Relaxed structures from a DFT study of the aqueous cleavage of the Ti-N bond of Ti(OH)3-NH2 (a cluster model of the oxidised surface of a nitride of Ti) by H2O2 (keeping its O-O bond); 3 further explicit waters

They can include metastable forms and fragments. Learned potentials proposed many of the starting structures.

The reactants' complex (13 H, 1 N, 8 O and 1 Ti atoms, singlet), relaxed in B3LYP-D4 in a continuum of water:
23
pbc="F F F"
O 0.683 1.019 -1.332
Ti 1.523 0.042 0.083
O 1.125 1.792 1.268
O 3.178 0.073 0.08
N 1.298 -1.736 -1.189
O -2.392 0.458 -0.565
O -1.783 0.283 -1.859
O 0.767 -1.009 1.496
O -1.336 2.606 0.789
O -1.714 -1.722 0.788
H 1.202 1.419 -2.045
H 0.185 2.133 1.152
H -0.836 0.593 -1.704
H 0.307 -1.944 -1.34
H 1.718 -2.574 -0.78
H -1.742 1.844 0.304
H 1.718 -1.61 -2.114
H 1.305 -1.676 1.946
H -0.779 -1.531 1.082
H -1.892 2.736 1.572
H 1.269 1.697 2.223
H -2.155 -0.389 -0.077
H -1.649 -2.504 0.221

The products' complex (13 H, 1 N, 8 O and 1 Ti atoms, singlet), relaxed in B3LYP-D4 in a continuum of water:
23
pbc="F F F"
O -1.483 1.131 -1.611
Ti -1.972 0.217 -0.006
O -3.788 0.418 0.201
O -1.164 1.314 1.214
N 1.368 1.222 -1.248
O -1.49 -1.505 0.693
O -1.417 -1.441 -0.776
O 1.276 -1.614 -1.322
O 1.553 1.025 1.622
O 1.093 -1.648 1.531
H -1.447 0.618 -2.432
H -4.434 0.051 -0.424
H -0.206 1.284 1.452
H 1.574 1.405 -0.249
H 1.97 1.786 -1.854
H 0.36 1.416 -1.434
H 0.291 -1.583 -1.227
H 1.56 -1.782 -0.403
H 1.512 0.2 -1.414
H 2.024 1.355 2.401
H 1.507 0.039 1.716
H 0.126 -1.645 1.295
H 1.187 -2.264 2.273

An intermediate (13 H, 1 N, 8 O and 1 Ti atoms, singlet), relaxed in B3LYP-D4 in a continuum of water:
23
pbc="F F F"
O -1.561 -0.56 -0.324
Ti 0.024 -0.645 -1.354
O 1.732 -0.131 -0.738
O -0.363 1.457 -1.67
N 0.422 -2.377 -0.039
O 0.055 -1.987 -2.661
O -0.182 -0.666 -3.203
O 0.048 2.848 0.544
O 1.227 0.778 1.881
O -1.132 -0.632 2.369
H -1.39 -0.597 1.413
H 1.495 0.378 1.022
H 2.089 0.693 -1.108
H 1.273 -2.873 -0.314
H 0.547 -2.084 0.933
H -1.799 -0.106 2.834
H -0.341 -3.058 -0.05
H -0.221 2.026 -0.854
H 0.466 2.159 1.126
H -0.783 3.085 0.983
H 0.427 0.266 2.145
H 0.143 1.869 -2.388
H -2.173 0.159 -0.545

An intermediate (13 H, 1 N, 8 O and 1 Ti atoms, singlet), relaxed in B3LYP-D4 in a continuum of water:
23
pbc="F F F"
O 1.412 1.07 -0.605
Ti 1.176 -0.621 0.304
O 1.423 0.08 2.08
O 2.518 -1.519 -0.057
N 0.036 -2.286 1.278
O -1.167 0.44 0.948
O -1.035 0.889 2.314
O -0.141 -1.246 -1.295
O -1.735 0.542 -2.454
O -0.777 2.46 -0.761
H 2.11 1.146 -1.271
H 1.93 -0.413 2.741
H -0.072 0.649 2.474
H 0.487 -2.614 2.134
H -0.072 -3.098 0.665
H -0.715 -0.572 -1.765
H -0.906 -1.981 1.536
H 0.272 -1.788 -1.984
H 0.158 2.089 -0.757
H -1.492 1.374 -1.985
H -1.526 0.702 -3.387
H -1.162 1.288 0.428
H -0.72 3.41 -0.582

An intermediate (13 H, 1 N, 8 O and 1 Ti atoms, singlet), relaxed in B3LYP-D4 in a continuum of water:
23
pbc="F F F"
O 0.545 1.246 1.088
Ti 0.361 -0.188 -0.53
O 0.662 -1.965 -1.155
O -0.822 0.486 -1.486
N -0.827 -1.107 1.1
O 2.036 0.568 -1.11
O 2.919 -0.059 -0.133
O -3.113 1.369 -0.289
O 3.287 -2.375 -1.472
O -1.794 2.08 1.979
H 1.116 1.997 0.864
H -0.014 -2.428 -1.672
H 2.292 -2.36 -1.476
H -1.403 -0.454 1.637
H -0.221 -1.587 1.772
H -1.867 3.03 2.157
H -1.457 -1.818 0.718
H -3.495 2.086 -0.817
H -2.32 1.064 -0.798
H 3.224 -0.875 -0.618
H 3.551 -2.254 -2.397
H -2.355 1.914 1.177
H -0.306 1.63 1.461

A reactant or product on its own (4 H, 5 O and 1 Ti atoms, singlet), relaxed in B3LYP-D4 in a continuum of water:
10
pbc="F F F"
O 1.854 -0.295 0.65
O 1.023 0.722 1.289
Ti -0.224 0.09 0.008
O 0.362 0.274 -1.708
O -1.58 1.257 0.282
O -0.901 -1.549 0.422
H 1.912 -1.007 1.319
H -0.18 0.652 -2.419
H -1.557 2.226 0.218
H -0.709 -2.37 -0.061
